Relaxed structures from a DFT study of randomly placed Al atoms on Ni sites in NiAl (Pm-3m); 11.8 per 100 lattice sites, or 24% of the Ni sites

They can include metastable forms, forms that only their symmetry keeps from distorting, and reference structures, such as a clean host or a free molecule. Many lattices were held, and may come from another functional. Learned potentials proposed many of the starting structures, and made any amorphous part.

A periodic cell (131 Al and 81 Ni atoms), relaxed in PBEsol with the lattice free:
212
Lattice="0.0436 -11.8599 5.5968 3.0931 -5.9466 -11.2037 15.299 2.9079 2.7928" pbc="T T T"
Al 4.611 -7.389 -9.778
Ni 9.255 -6.033 -8.642
Ni 12.386 -5.927 -8.378
Al 3.43 -9.284 -8.348
Ni 5.996 -8.836 -8.271
Ni 6.119 -6.064 -8.196
Ni 2.827 -5.615 -8.133
Al 7.919 -7.478 -7.164
Al 4.883 -13.507 -7.054
Al 5.048 -10.825 -7.112
Al 7.787 -10.332 -7.09
Al 10.678 -10.151 -7.13
Al 10.718 -7.365 -7.093
Al 7.828 -4.63 -7.131
Al 10.73 -4.647 -7.097
Al 4.403 -7.253 -7.023
Al 17.023 -4.521 -6.993
Al 4.767 -4.353 -6.972
Al 13.652 -4.404 -6.998
Al 13.84 -7.304 -6.943
Al 11.866 -12.067 -5.658
Ni 6.509 -12.039 -5.65
Ni 9.333 -11.872 -5.675
Ni 3.438 -9.352 -5.738
Al 6.071 -8.846 -5.734
Ni 9.265 -8.845 -5.692
Ni 12.198 -8.742 -5.739
Ni 6.291 -14.969 -5.555
Ni 18.375 -8.88 -5.551
Al 6.247 -6.086 -5.556
Ni 12.237 -5.979 -5.639
Al 2.873 -5.585 -5.56
Ni 11.937 -3.029 -5.59
Al 15.424 -3.037 -5.574
Ni 3.155 -17.724 -5.471
Al 3.251 -11.969 -5.547
Al 15.379 -9.211 -5.548
Ni 9.105 -5.914 -5.547
Ni 15.238 -5.684 -5.468
Ni 3.071 -3.053 -5.509
Al 9.323 -3.111 -5.514
Al 6.429 -2.801 -5.523
Ni 3.318 -14.674 -5.375
Al 7.747 -10.341 -4.323
Al 10.762 -10.101 -4.309
Al 13.652 -7.485 -4.25
Al 13.477 -4.385 -4.259
Al 7.493 -16.588 -4.158
Al 10.598 -13.676 -4.197
Al 7.822 -13.501 -4.237
Al 5.065 -13.396 -4.152
Al 17.183 -10.645 -4.237
Al 13.431 -10.35 -4.218
Al 1.841 -7.797 -4.243
Al 4.486 -7.553 -4.155
Al 16.765 -7.521 -4.153
Al 10.715 -7.378 -4.204
Al 17.129 -4.762 -4.208
Al 13.589 -1.427 -4.187
Al 4.717 -16.356 -4.119
Al 13.598 -13.465 -4.127
Al 4.899 -10.604 -4.117
Al 7.895 -7.564 -4.125
Al 10.784 -4.675 -4.093
Al 4.882 -4.327 -4.103
Al 16.502 -1.121 -4.149
Al 7.715 -4.546 -3.995
Ni 9.206 -15.148 -2.984
Ni 12.006 -11.913 -3
Ni 15.239 -9.13 -2.995
Ni 6.18 -6.168 -2.961
Ni 3.182 -12.062 -2.903
Al 9.37 -11.7 -2.891
Ni 3.252 -9.212 -2.877
Ni 6.193 -8.953 -2.914
Al 15.144 -5.911 -2.867
Ni 9.293 -3.081 -2.871
Ni 12.126 -14.885 -2.754
Ni 6.547 -11.914 -2.826
Al 15.202 -11.874 -2.847
Ni 9.258 -9.034 -2.758
Ni 12.209 -8.778 -2.795
Ni 12.352 -5.987 -2.751
Al 2.935 -5.782 -2.8
Al 15.425 -3.191 -2.772
Al 2.961 -3.029 -2.788
Ni 12.168 -3.012 -2.752
Ni 15.378 -14.678 -2.658
Al 3.16 -14.638 -2.738
Ni 9.156 -6.017 -2.744
Ni 6.321 -2.693 -2.698
Ni 6.402 -14.82 -2.59
Al 1.618 -10.473 -1.496
Al 10.73 -1.535 -1.5
Al 13.555 -13.432 -1.371
Al 7.964 -13.278 -1.442
Al 10.804 -13.325 -1.408
Al 16.974 -13.277 -1.44
Al 4.84 -13.186 -1.384
Al 4.721 -10.515 -1.416
Al 13.63 -10.251 -1.394
Al 16.657 -10.344 -1.351
Al 10.899 -10.238 -1.35
Al 1.639 -7.595 -1.429
Al 4.717 -7.597 -1.434
Al 16.811 -7.593 -1.41
Al 7.641 -7.534 -1.409
Al 10.719 -7.391 -1.375
Al 4.885 -4.558 -1.435
Al 10.616 -4.621 -1.395
Al 1.161 -4.476 -1.371
Al 7.73 -4.529 -1.379
Al 13.726 -1.592 -1.399
Al 8.09 -1.423 -1.368
Al 16.373 -1.199 -1.369
Al 7.662 -10.334 -1.343
Al 13.657 -7.453 -1.332
Al 13.645 -4.488 -1.321
Al 1.25 -1.515 -1.324
Al 4.344 -1.417 -1.344
Ni 15.623 -3.282 -0.253
Ni 15.061 -11.858 -0.172
Ni 3.265 -5.996 -0.22
Ni 15.351 -6.007 -0.215
Ni 2.938 -3.101 -0.238
Ni 3.024 -12.011 -0.096
Ni 12.297 -11.808 -0.054
Ni 9.4 -11.748 -0.094
Ni 3.115 -9.036 -0.124
Al 6.213 -2.715 -0.071
Ni 6.153 -0.113 -0.146
Ni 6.119 -9.087 0.021
Ni 9.289 -8.93 -0.038
Ni 15.175 -8.844 -0.046
Ni 9.05 -6.078 -0.015
Ni 2.806 -0.054 0.018
Ni 9.631 0.059 -0.001
Al 12.256 0.089 0.01
Ni 14.844 0.192 -0.034
Ni 12.246 -8.768 0.078
Ni 6.173 -6.039 0.072
Ni 9.473 -2.943 0.081
Ni 6.361 -12.007 0.16
Ni 12.238 -5.755 0.173
Al 12.093 -3.114 0.168
Al 1.329 -13.289 1.298
Al 4.534 -13.302 1.35
Al 1.642 -10.488 1.343
Al 4.489 -10.52 1.306
Al 4.637 -7.688 1.28
Al 7.651 -7.67 1.304
Al 1.695 -7.452 1.327
Al 1.79 -4.749 1.282
Al 4.483 -4.356 1.29
Al 7.806 -4.37 1.325
Al 10.885 -13.2 1.423
Al 7.869 -10.387 1.371
Al 10.86 -10.29 1.399
Al 13.675 -10.272 1.38
Al 16.61 -10.324 1.372
Al 10.684 -7.389 1.379
Al 13.799 -7.323 1.412
Al 14.139 -4.593 1.402
Al 4.35 -1.503 1.379
Al 7.925 -1.391 1.371
Al 7.855 1.305 1.359
Al 8.102 -13.162 1.502
Al 10.437 -4.736 1.506
Al 13.772 -1.374 1.542
Al 10.714 1.683 1.488
Al 13.715 1.709 1.505
Al 10.743 -1.399 1.575
Ni 6.165 -2.884 2.469
Al 6.15 -5.953 2.65
Ni 2.866 -12.119 2.747
Ni 3.084 -8.976 2.694
Ni 9.246 -8.898 2.73
Ni 15.285 -8.851 2.7
Ni 3.495 -6.128 2.691
Ni 9.541 -11.723 2.813
Ni 14.95 -11.714 2.818
Ni 12.261 -8.658 2.794
Ni 15.577 -6.126 2.752
Ni 9.288 -2.873 2.805
Al 6.223 -11.931 2.883
Ni 6.053 -9.398 2.89
Ni 8.749 -6.113 2.873
Ni 12.254 -5.794 2.946
Al 12.33 -3.281 2.91
Ni 15.029 -2.863 2.943
Ni 12.186 0.209 2.851
Ni 12.286 -11.792 2.953
Ni 15.409 -0.204 3.113
Al 4.245 -10.6 4.095
Al 7.477 -7.801 4.074
Al 4.657 -7.654 4.143
Al 10.591 -7.404 4.058
Al 8.039 -10.509 4.2
Al 1.553 -10.408 4.241
Al 10.831 -10.126 4.17
Al 13.713 -10.07 4.162
Al 13.967 -7.407 4.163
Al 14.204 -4.701 4.209
Al 10.331 -4.57 4.166
Al 13.569 -1.337 4.291
Al 6.038 -9.438 5.524
Al 12.183 -5.958 5.541
Ni 15.388 -8.915 5.622
Ni 9.192 -8.837 5.582
Ni 12.183 -8.534 5.625
Ni 15.618 -6.094 5.567
Al 14.016 -7.432 7.014

A periodic cell (131 Al and 81 Ni atoms), relaxed in PBEsol with the lattice free:
212
Lattice="-3.2551 5.5243 -11.9152 3.0091 -11.0797 -5.911 -15.472 -2.7735 -0.208" pbc="T T T"
Al -14.474 -6.933 -16.829
Al -8.182 -7.005 -16.586
Al -10.814 -6.942 -16.51
Al -4.815 -4.122 -16.461
Al -4.801 -7.009 -16.431
Al -1.817 -4.124 -16.358
Al -12.712 -8.347 -15.214
Al -12.617 -5.571 -15.236
Al -6.595 -5.567 -15.078
Al -12.531 -2.788 -15.142
Ni -9.438 -8.337 -14.966
Ni -6.595 -2.928 -15.048
Ni -3.43 -5.677 -14.892
Ni -9.281 -5.438 -14.903
Ni -3.49 -2.788 -14.921
Al -15.502 -5.552 -14.8
Ni -15.465 -2.994 -14.669
Al -9.22 -2.893 -14.729
Ni 0.05 -5.31 -14.626
Al -10.871 -6.966 -13.527
Al -4.965 -4.175 -13.453
Al -2.036 -4.218 -13.501
Al -17.361 -1.364 -13.517
Al -5.011 -1.371 -13.526
Al -2.064 -1.398 -13.482
Al -14.092 -9.73 -13.411
Al -5.047 -7 -13.386
Al -10.913 -4.237 -13.355
Al -13.995 -1.358 -13.424
Al -10.967 -1.326 -13.442
Al -4.875 1.4 -13.438
Al -7.905 -7.061 -13.327
Al -13.792 -6.989 -13.277
Al -1.575 -6.838 -13.292
Al -13.734 -4.209 -13.294
Al -7.693 -1.28 -13.347
Al -7.618 1.375 -13.185
Al -7.73 -4.231 -13.141
Ni -3.352 -8.428 -12.155
Ni -9.544 -8.396 -12.105
Ni -3.492 -5.67 -12.142
Al -15.752 -5.642 -12.122
Al -15.718 -2.888 -12.085
Ni -3.56 -2.798 -12.088
Ni -9.362 -2.727 -12.15
Ni -3.486 -0.012 -12.082
Ni -9.409 0.095 -12.105
Ni -12.622 2.644 -12.051
Ni -9.474 2.852 -12.094
Ni -12.335 -8.39 -11.982
Ni -9.382 -5.652 -11.996
Ni -15.686 -0.11 -12.033
Ni -12.525 -0.09 -11.963
Ni -12.218 -5.633 -11.918
Ni -0.177 -5.36 -11.879
Ni -12.367 -2.778 -11.869
Ni -3.38 2.766 -11.944
Ni -6.247 -8.532 -11.781
Ni -0.112 -8.328 -11.848
Ni -6.305 -5.664 -11.822
Ni -6.28 -2.722 -11.845
Ni -6.205 0.056 -11.773
Ni -15.58 2.75 -11.831
Ni -6.087 2.746 -11.644
Al -17.378 1.376 -10.768
Al -8.144 -9.723 -10.683
Al -14.155 -9.634 -10.668
Al -2.149 -4.305 -10.694
Al -10.79 -1.335 -10.706
Al -10.88 -9.757 -10.586
Al -13.759 -7.002 -10.571
Al -13.817 -4.276 -10.61
Al -10.727 -4.23 -10.598
Al -14.128 -1.392 -10.56
Al -2.181 -1.389 -10.638
Al -7.879 -1.348 -10.558
Al -11.013 1.369 -10.605
Al -10.854 -7.003 -10.475
Al -7.886 -7.017 -10.535
Al -1.828 -6.944 -10.541
Al -7.873 -4.156 -10.49
Al -4.878 -4.214 -10.471
Al -13.945 1.271 -10.548
Al -7.962 1.385 -10.539
Al -4.73 -6.966 -10.423
Al -4.855 -1.382 -10.393
Al -1.872 1.415 -10.367
Al -4.586 4.287 -10.36
Al -4.567 1.299 -10.347
Al -4.515 -9.633 -10.231
Ni -15.826 -2.988 -9.513
Ni -0.366 -5.32 -9.256
Al -0.422 -2.783 -9.283
Ni -15.794 0.132 -9.26
Ni -9.471 -2.742 -9.18
Ni -9.53 0.014 -9.201
Ni -9.603 2.913 -9.233
Ni -6.419 -8.497 -9.076
Ni -9.385 -8.413 -9.104
Ni -0.211 -8.299 -9.13
Ni -9.342 -5.578 -9.071
Ni -6.427 -5.586 -9.093
Al -12.288 -2.75 -9.088
Ni -12.428 -0.221 -9.08
Al -12.572 -11.035 -8.958
Al -6.529 -11.017 -9.013
Ni -12.348 -8.463 -8.951
Ni -6.368 -2.733 -9.047
Ni -9.254 -11.127 -8.944
Ni -3.091 -8.254 -8.882
Ni -12.301 -5.427 -8.869
Ni -6.325 0.172 -8.899
Al -6.182 2.758 -8.887
Ni -3.152 2.886 -8.853
Ni -3.15 -5.397 -8.686
Al -3.152 -2.886 -8.685
Ni -3.068 -0.223 -8.742
Al -14.138 -6.946 -8.012
Al -14.277 -4.095 -7.981
Al -14.369 -1.351 -7.839
Al -7.989 -1.402 -7.808
Al -8.22 1.462 -7.812
Al -10.718 -7.027 -7.654
Al -7.828 -7 -7.693
Al -4.882 -6.924 -7.674
Al -14.015 1.301 -7.673
Al -4.685 -9.584 -7.577
Al -1.582 -6.918 -7.562
Al 1.022 -6.853 -7.64
Al -5.101 -4.157 -7.556
Al -7.876 -4.124 -7.649
Al -11.031 1.341 -7.65
Al -10.813 -12.499 -7.503
Al -10.678 -9.764 -7.491
Al 1.16 -9.751 -7.474
Al -1.522 -9.653 -7.524
Al -10.589 -4.104 -7.507
Al -4.842 -1.398 -7.51
Al -10.734 -1.341 -7.533
Al -4.442 1.373 -7.454
Al -7.987 -9.618 -7.381
Al -1.613 1.377 -7.449
Al -1.341 -4.204 -7.271
Al -1.509 -1.336 -7.221
Ni -12.733 -10.941 -6.417
Al -12.705 -8.374 -6.397
Ni -6.228 -10.982 -6.257
Al -12.47 -5.511 -6.26
Al -12.657 -2.777 -6.311
Ni -12.617 -0.23 -6.295
Al -6.494 0.155 -6.319
Al -3.172 -11.196 -6.154
Ni -6.293 -8.231 -6.182
Ni -6.507 -5.558 -6.165
Ni -6.586 -2.611 -6.181
Ni 2.816 -10.973 -6.12
Ni -3.15 -8.163 -6.063
Al -3.253 -5.435 -6.102
Ni -15.498 -0.037 -6.06
Ni -0.135 -8.245 -5.957
Ni -15.197 -2.911 -5.997
Ni -3.166 -2.867 -5.968
Ni -3.157 -0.077 -5.975
Al -15.13 -5.524 -5.936
Ni -9.225 -2.643 -5.887
Al -9.206 0.031 -5.869
Ni -9.285 -11.073 -5.797
Al -9.231 -5.695 -5.836
Ni 0.307 -5.295 -5.779
Ni 0.035 -11.093 -5.737
Ni -9.286 -8.222 -5.745
Al -11.131 -9.702 -4.821
Al -4.768 -9.611 -4.816
Al -5.072 -4.096 -4.786
Al -4.871 -1.338 -4.769
Al -7.515 -9.7 -4.655
Al -11.065 -1.443 -4.652
Al -4.735 -6.877 -4.556
Al -1.647 1.343 -4.552
Al -11.125 -6.983 -4.464
Al -1.642 -6.913 -4.475
Al -1.466 -4.171 -4.484
Al -13.913 -1.363 -4.491
Al -1.476 -1.303 -4.453
Al -4.712 1.384 -4.541
Al 1.353 -6.992 -4.365
Al -7.416 -6.87 -4.387
Al -10.876 -4.149 -4.416
Al -7.755 -4.086 -4.394
Al -7.628 -1.382 -4.331
Al -13.795 -7.068 -4.216
Al -13.826 -4.088 -4.226
Ni -3.276 -5.341 -3.272
Al -3.278 -2.801 -3.302
Ni -9.311 -5.702 -3.205
Ni -3.251 -0.172 -3.236
Ni -9.443 -2.663 -3.117
Ni -15.537 -2.613 -3.12
Ni -0.189 -5.541 -2.991
Ni -0.03 -2.768 -2.988
Ni -12.376 -5.568 -2.863
Ni -6.007 -5.329 -2.857
Ni -12.286 -2.771 -2.949
Ni -6.011 -0.176 -2.78
Al -5.989 -2.734 -2.694
Al -7.925 -4.209 -1.572
Al -7.977 -1.475 -1.593
Al -10.848 -4.19 -1.521
Al -13.948 -4.122 -1.541
Al -1.534 -1.378 -1.531
Al -10.938 -1.431 -1.43
Al -4.216 -1.38 -1.329

A periodic cell (131 Al and 81 Ni atoms), relaxed in PBEsol with the lattice free:
212
Lattice="-0.0059 -6.0849 11.284 -8.7993 9.169 5.6664 -11.7437 -9.1758 -2.8392" pbc="T T T"
Al -13.013 -7.951 -1.448
Al -10.212 -7.891 -1.438
Ni -14.368 -6.139 -0.202
Ni -5.995 -2.966 -0.06
Al -11.673 -6.075 -0.011
Ni -11.773 -9.364 0.101
Ni -9.026 -6.105 0.126
Ni -8.823 -2.812 0.075
Al -10.155 -7.958 1.32
Al -13.354 -7.807 1.257
Al -15.91 -4.535 1.311
Al -7.376 -4.474 1.292
Al -4.606 -4.634 1.439
Al -13.181 -4.347 1.398
Al -10.259 -4.295 1.44
Al -4.38 -1.832 1.412
Al -1.544 -1.58 1.383
Al -13.159 -1.521 1.418
Al -7.318 -1.703 1.597
Al -10.337 -1.552 1.568
Ni -3.115 0.05 2.565
Ni -14.501 -6.085 2.673
Al -8.791 -6.132 2.742
Ni -3.011 -3.29 2.741
Ni -5.772 -0.072 2.693
Ni -8.674 0.042 2.744
Al -11.908 -9.342 2.8
Ni -8.729 -9.305 2.782
Al -11.719 -6.195 2.773
Ni -6.143 -6.083 2.759
Ni -17.459 -3.266 2.808
Ni -5.902 -3.169 2.863
Ni -14.629 -3.085 2.852
Ni -8.816 -3.041 2.921
Ni -17.461 -0.09 2.897
Al -14.756 0.115 2.876
Al -8.813 3.072 2.881
Ni -11.854 -0.124 2.96
Ni -6.049 3.29 2.979
Ni -11.736 -2.926 3.065
Al -4.407 -1.722 4.071
Al -1.669 -1.666 4.051
Al -7.2 1.407 4.141
Al -4.333 1.694 4.1
Al -10.221 -10.758 4.227
Al -10.161 -7.883 4.233
Al -7.25 -7.776 4.183
Al -4.458 -4.647 4.227
Al -7.338 -1.585 4.247
Al -10.105 -1.372 4.233
Al -7.431 4.928 4.208
Al -13.36 -7.49 4.329
Al -16.037 -4.576 4.288
Al -13.216 -4.558 4.297
Al -10.221 -4.514 4.269
Al -7.306 -4.491 4.264
Al -16.126 -1.707 4.29
Al -18.989 -1.551 4.266
Al -13.333 -1.593 4.318
Al -10.31 1.296 4.267
Al -16.31 1.696 4.302
Al -13.504 4.562 4.253
Al -10.062 4.89 4.265
Al -13.165 1.543 4.354
Ni -11.888 -9.156 5.372
Ni -8.792 -6.217 5.376
Ni -14.756 -9.119 5.458
Ni -11.627 -6.232 5.462
Ni -14.694 0.053 5.528
Ni -8.819 2.99 5.5
Al -5.96 3.262 5.547
Ni -8.665 -9.249 5.562
Ni -17.576 -3.105 5.637
Ni -2.988 -3.023 5.64
Ni -0.133 -2.883 5.616
Ni -17.458 -0.133 5.602
Ni -8.576 0.13 5.597
Ni -11.808 5.813 5.638
Ni -5.906 -6.153 5.656
Ni -5.866 -2.928 5.694
Al -5.666 -0.058 5.681
Ni -14.805 3.018 5.665
Al -11.601 3.249 5.674
Ni -8.788 6.387 5.669
Ni -11.782 -12.182 5.82
Ni -14.697 -3.238 5.751
Ni -8.906 -3.001 5.761
Al -11.535 -2.855 5.781
Ni -11.879 -0.174 5.779
Al -3.031 -0.126 5.771
Ni -14.638 -5.979 5.867
Al -7.387 -4.685 6.833
Al -10.263 -10.533 6.873
Al -7.402 -7.693 6.934
Al -13.261 -10.394 7.006
Al -13.094 -7.657 6.983
Al -10.232 -7.704 6.954
Al -4.457 -7.715 6.981
Al -16.184 -7.58 7.021
Al -10.213 -4.921 6.996
Al -4.442 -4.507 7.013
Al -18.942 -1.612 7.031
Al -10.027 -1.2 7.048
Al -16.09 1.347 7.026
Al -10.271 1.443 6.985
Al -16.309 -4.59 7.066
Al -13.023 -4.547 7.072
Al -1.576 -4.515 7.131
Al -13.474 -1.708 7.101
Al -16.107 -1.621 7.069
Al -7.325 -1.41 7.094
Al -7.278 1.519 7.057
Al -13.334 1.658 7.069
Al -10.101 4.806 7.073
Al -7.403 4.823 7.064
Al -1.56 -1.766 7.238
Al -4.353 1.841 7.162
Al -4.399 -1.852 7.328
Ni -8.815 -9.268 8.278
Ni -5.944 -9.23 8.338
Al -8.838 -3.133 8.316
Ni -11.435 -2.921 8.337
Ni -5.697 0.035 8.301
Ni -11.564 3.13 8.306
Ni -11.692 -9.177 8.408
Ni -11.724 -6.174 8.435
Ni -17.929 -6.012 8.449
Ni -6.26 -3.149 8.394
Al -11.942 -0.105 8.422
Ni -6.084 3.177 8.45
Ni -9.083 -12.109 8.49
Al -11.678 -12.031 8.472
Ni -14.678 -8.871 8.472
Al -5.942 -6.051 8.529
Al -14.596 -6.03 8.484
Ni -17.553 -3.028 8.522
Ni -14.507 -0.017 8.495
Al -8.8 3.013 8.516
Ni -8.788 6.25 8.509
Ni -3.253 -5.975 8.639
Ni -14.739 -3.391 8.647
Ni -8.797 0.283 8.565
Ni -8.615 -5.934 8.658
Ni -2.784 -3.124 8.835
Al -7.441 -7.914 9.671
Al -10.255 -7.691 9.685
Al -7.431 -10.742 9.83
Al -4.384 -7.938 9.769
Al -16.082 -1.544 9.839
Al -10.134 -10.417 9.934
Al -13.246 -10.316 9.899
Al -16.191 -7.573 9.926
Al -13.091 -7.582 9.93
Al -16.439 -4.707 9.882
Al -1.339 -4.741 9.879
Al -12.898 -4.576 9.878
Al -10.279 -4.522 9.938
Al -19.155 -4.346 9.908
Al -4.636 -4.181 9.885
Al -13.251 -1.762 9.881
Al -7.333 -1.36 9.899
Al -4.338 -1.385 9.918
Al -7.087 1.382 9.875
Al -10.523 1.536 9.922
Al -13.28 1.713 9.871
Al -10.354 4.684 9.928
Al -7.364 4.821 9.929
Al -10.175 -1.459 9.954
Al -7.387 -4.316 10.114
Ni -11.898 -0.09 11.097
Ni -11.495 -6.216 11.231
Al -3.233 -5.981 11.249
Ni -14.645 -0.008 11.231
Ni -11.675 -9.021 11.28
Ni -14.648 -8.918 11.293
Al -8.748 -6.256 11.272
Al -5.887 -6.269 11.29
Ni -17.815 -6.125 11.265
Ni -14.707 -5.966 11.279
Al -14.726 -3.359 11.304
Ni -17.606 -3.012 11.315
Ni -5.69 -0.046 11.297
Ni -8.86 0.34 11.259
Al -8.779 2.967 11.33
Al -2.712 -3.062 11.37
Ni -5.961 -2.739 11.387
Ni -11.775 3.154 11.384
Ni -11.64 -2.981 11.452
Ni -8.846 -2.94 11.56
Al -12.989 -4.756 12.645
Al -13.313 -1.462 12.618
Al -10.206 -1.214 12.612
Al -16.144 -7.66 12.691
Al -10.298 -4.701 12.727
Al -19.044 -4.597 12.74
Al -7.235 -4.476 12.734
Al -16.164 -1.592 12.714
Al -7.359 -1.275 12.7
Al -7.089 1.355 12.672
Al -18.839 -7.711 12.807
Al -16.42 -4.56 12.756
Al -4.585 -4.257 12.777
Al -4.322 -1.393 12.762
Al -10.615 1.496 12.756
Ni -14.568 -3.26 13.992
Ni -8.86 0.384 14.039
Al -11.702 -2.89 14.094
Al -8.671 2.867 14.11
Ni -11.81 -0.295 14.154
Ni -5.731 -0.024 14.165
Al -10.462 1.493 15.551
Ni -8.697 2.899 16.835

A periodic cell (106 Al and 106 Ni atoms), relaxed in PBEsol with the lattice free:
212
Lattice="0.0013 -11.4359 5.7123 2.8543 -5.7145 -11.4169 14.3004 2.8596 2.8605" pbc="T T T"
Al 4.284 -7.144 -9.988
Ni 2.855 -8.574 -8.561
Ni 5.715 -8.574 -8.56
Ni 2.855 -5.715 -8.562
Ni 5.715 -5.715 -8.561
Ni 8.575 -5.714 -8.56
Ni 11.435 -5.714 -8.559
Al 4.285 -12.862 -7.132
Al 4.285 -10.003 -7.133
Al 7.145 -10.003 -7.132
Al 4.286 -7.144 -7.134
Al 7.146 -7.144 -7.133
Al 10.006 -7.144 -7.131
Al 12.865 -7.143 -7.13
Al 4.286 -4.286 -7.134
Al 7.146 -4.285 -7.133
Al 10.006 -4.285 -7.132
Al 12.865 -4.285 -7.13
Al 15.725 -4.285 -7.129
Ni 2.856 -14.292 -5.706
Ni 5.715 -14.292 -5.704
Ni 2.856 -11.433 -5.706
Ni 5.716 -11.433 -5.705
Ni 8.576 -11.433 -5.704
Ni 11.436 -11.433 -5.703
Ni 2.856 -8.574 -5.706
Ni 5.716 -8.574 -5.706
Ni 8.576 -8.574 -5.705
Ni 11.435 -8.574 -5.703
Ni 14.295 -8.573 -5.702
Ni 2.857 -5.716 -5.707
Ni 5.717 -5.715 -5.706
Ni 8.576 -5.715 -5.705
Ni 11.436 -5.715 -5.703
Ni 14.296 -5.715 -5.702
Ni 2.857 -2.857 -5.708
Ni 5.717 -2.857 -5.707
Ni 8.577 -2.857 -5.706
Ni 11.436 -2.856 -5.704
Ni 14.296 -2.856 -5.703
Al 4.286 -15.721 -4.277
Al 7.146 -15.721 -4.276
Al 4.286 -12.863 -4.278
Al 7.146 -12.862 -4.277
Al 10.006 -12.862 -4.275
Al 12.866 -12.861 -4.274
Al 4.287 -10.004 -4.278
Al 7.147 -10.004 -4.277
Al 10.006 -10.003 -4.276
Al 12.866 -10.003 -4.274
Al 15.726 -10.003 -4.273
Al 4.287 -7.145 -4.279
Al 7.147 -7.145 -4.278
Al 10.006 -7.145 -4.276
Al 12.866 -7.144 -4.275
Al 15.726 -7.144 -4.273
Al 1.428 -4.287 -4.28
Al 4.287 -4.286 -4.279
Al 7.147 -4.286 -4.278
Al 10.007 -4.286 -4.277
Al 12.867 -4.286 -4.275
Al 15.726 -4.285 -4.274
Al 10.007 -1.427 -4.277
Al 12.867 -1.427 -4.276
Al 15.727 -1.426 -4.275
Ni 2.857 -14.292 -2.851
Ni 2.857 -11.434 -2.851
Ni 5.717 -11.434 -2.85
Ni 2.858 -8.575 -2.852
Ni 5.718 -8.575 -2.851
Ni 2.858 -5.716 -2.852
Ni 5.718 -5.716 -2.851
Ni 8.578 -5.716 -2.85
Ni 2.858 -2.858 -2.853
Ni 5.718 -2.858 -2.852
Ni 8.578 -2.858 -2.851
Ni 5.717 -14.292 -2.849
Ni 8.577 -14.292 -2.849
Ni 11.436 -14.291 -2.847
Ni 14.296 -14.291 -2.845
Ni 8.577 -11.434 -2.849
Ni 11.436 -11.433 -2.848
Ni 14.296 -11.433 -2.846
Ni 8.577 -8.575 -2.849
Ni 11.436 -8.574 -2.848
Ni 14.296 -8.574 -2.847
Ni 11.437 -5.716 -2.848
Ni 14.297 -5.715 -2.847
Ni 11.437 -2.857 -2.849
Ni 14.297 -2.856 -2.848
Al 4.288 -12.863 -1.423
Al 7.148 -12.863 -1.422
Al 10.007 -12.863 -1.42
Al 12.867 -12.862 -1.419
Al 15.726 -12.862 -1.417
Al 1.428 -10.005 -1.425
Al 4.288 -10.004 -1.424
Al 7.148 -10.005 -1.422
Al 10.008 -10.004 -1.421
Al 12.867 -10.004 -1.42
Al 15.727 -10.003 -1.418
Al 1.429 -7.146 -1.425
Al 4.289 -7.146 -1.424
Al 7.148 -7.146 -1.423
Al 10.008 -7.145 -1.421
Al 12.867 -7.145 -1.42
Al 15.727 -7.145 -1.419
Al 1.429 -4.287 -1.425
Al 4.289 -4.287 -1.424
Al 7.149 -4.287 -1.423
Al 10.008 -4.287 -1.422
Al 12.868 -4.286 -1.42
Al 15.728 -4.286 -1.419
Al 1.429 -1.429 -1.426
Al 4.289 -1.428 -1.425
Al 7.149 -1.428 -1.424
Al 10.008 -1.428 -1.423
Al 12.868 -1.428 -1.421
Ni 2.859 -11.434 0.003
Ni 5.718 -11.434 0.005
Ni 8.578 -11.434 0.006
Ni 11.438 -11.434 0.008
Ni 14.297 -11.433 0.008
Ni 2.859 -8.576 0.003
Ni 5.719 -8.576 0.004
Ni 8.578 -8.576 0.005
Ni 11.438 -8.575 0.007
Ni 14.298 -8.575 0.008
Ni 2.859 -5.717 0.002
Ni 5.719 -5.717 0.004
Ni 8.579 -5.717 0.005
Ni 11.438 -5.716 0.006
Ni 14.298 -5.716 0.007
Ni 2.859 -2.858 0.002
Ni 5.719 -2.858 0.003
Ni 8.579 -2.858 0.004
Ni 11.438 -2.858 0.006
Ni 14.298 -2.857 0.007
Ni 0 0 0
Ni 2.86 0 0.001
Ni 5.72 0 0.002
Ni 8.579 0.001 0.003
Ni 11.439 0.001 0.005
Ni 14.299 0.001 0.006
Al 1.429 -12.864 1.431
Al 4.289 -12.864 1.432
Al 7.149 -12.864 1.433
Al 1.429 -10.005 1.43
Al 4.289 -10.005 1.431
Al 7.149 -10.005 1.433
Al 10.009 -10.005 1.434
Al 12.869 -10.004 1.435
Al 15.728 -10.004 1.437
Al 1.43 -7.147 1.43
Al 4.29 -7.146 1.431
Al 7.149 -7.146 1.432
Al 10.009 -7.146 1.434
Al 12.869 -7.146 1.435
Al 1.43 -4.288 1.429
Al 4.29 -4.288 1.431
Al 7.15 -4.287 1.432
Al 10.009 -4.287 1.433
Al 12.869 -4.287 1.434
Al 4.29 -1.429 1.43
Al 7.15 -1.429 1.431
Al 10.01 -1.428 1.432
Al 12.869 -1.428 1.434
Al 7.15 1.43 1.43
Al 10.01 1.43 1.432
Al 12.87 1.43 1.433
Ni 2.86 -11.435 2.858
Ni 5.72 -11.435 2.86
Ni 8.579 -11.435 2.861
Ni 11.439 -11.434 2.862
Ni 14.299 -11.434 2.864
Ni 2.86 -8.577 2.857
Ni 5.72 -8.576 2.859
Ni 8.58 -8.576 2.86
Ni 11.439 -8.576 2.862
Ni 14.299 -8.575 2.863
Ni 0 -5.718 2.856
Ni 2.86 -5.718 2.857
Ni 5.72 -5.718 2.858
Ni 8.58 -5.718 2.86
Ni 11.44 -5.717 2.861
Ni 14.299 -5.717 2.862
Ni 5.721 -2.859 2.858
Ni 8.58 -2.858 2.859
Ni 11.439 -2.858 2.861
Ni 14.3 -2.858 2.862
Ni 11.44 0.001 2.86
Ni 14.3 0.001 2.862
Al 1.43 -10.006 4.285
Al 4.29 -10.006 4.286
Al 7.15 -10.005 4.287
Al 10.01 -10.005 4.289
Al 12.87 -10.005 4.29
Al 4.291 -7.147 4.286
Al 7.151 -7.147 4.287
Al 10.011 -7.147 4.288
Al 12.87 -7.146 4.29
Al 7.151 -4.288 4.286
Al 10.011 -4.288 4.288
Al 12.87 -4.287 4.289
Al 12.87 -1.429 4.289
Ni 5.721 -8.577 5.714
Ni 8.581 -8.576 5.715
Ni 11.441 -8.577 5.716
Ni 14.3 -8.576 5.718
Ni 11.441 -5.718 5.716
Ni 14.3 -5.717 5.717
Al 12.871 -7.147 7.145
